Relaxed surfaces of Mo2Si (I4/mcm)

Miller indices refer to the conventional cell with roughly a = 6.0 Å, c = 5.0 Å. A slab's termination, or an adsorbate's site, needn't be the most stable one. Unless it was free, the lattice is the bulk crystal's, which may come from another functional.

A (112) slab with OH added as an adsorbate (HMo32OSi16), relaxed in RPBE with the first 24 atoms held:
50
Lattice="4.9053 8.4593 0 -4.9053 8.4593 0 0 0 22.3552" pbc="T T F"
Mo 0.564 2.115 6.369
Mo 0.564 10.574 6.369
Si 1.982 4.251 6.462
Si -2.923 8.438 6.462
Si 1.982 8.438 6.462
Si 1.982 12.71 6.462
Mo -0.451 4.914 6.915
Mo -0.451 7.775 6.915
Mo 4.454 7.775 6.915
Mo -0.451 13.373 6.915
Mo -1.722 10.574 7.463
Mo 3.183 10.574 7.463
Mo -3.16 6.344 8.014
Mo 1.745 6.344 8.014
Mo 0.66 3.467 8.802
Mo -4.245 9.222 8.802
Mo 0.66 9.222 8.802
Mo 0.66 11.926 8.802
Si -1.85 4.28 8.864
Si -1.85 8.409 8.864
Si 3.055 8.409 8.864
Si -1.85 12.739 8.864
Mo -0.502 6.344 9.549
Mo -0.502 14.804 9.549
Mo -1.765 10.574 10.305
Mo 3.14 10.574 10.305
Si -0.414 4.176 10.99
Mo 1.972 4.987 11.032
Mo 1.972 7.7 11.031
Si -0.414 8.513 10.99
Si 4.488 8.496 10.99
Si -0.417 12.652 10.99
Mo -2.93 7.696 11.05
Mo 1.976 13.453 11.05
Mo 0.889 2.111 11.86
Mo 0.889 10.578 11.861
Mo -0.527 6.345 12.377
Mo -0.601 14.804 12.431
Mo -1.811 3.529 12.938
Mo -1.81 9.161 12.938
Mo 3.078 9.157 12.91
Mo -1.827 11.991 12.911
Si 0.66 4.278 13.358
Mo -2.836 6.344 13.431
Si 0.661 8.41 13.358
Si -4.247 8.48 13.387
Si 0.658 12.668 13.388
Mo 2.138 6.345 13.795
O 2.592 6.348 15.654
H 3.514 6.364 15.959
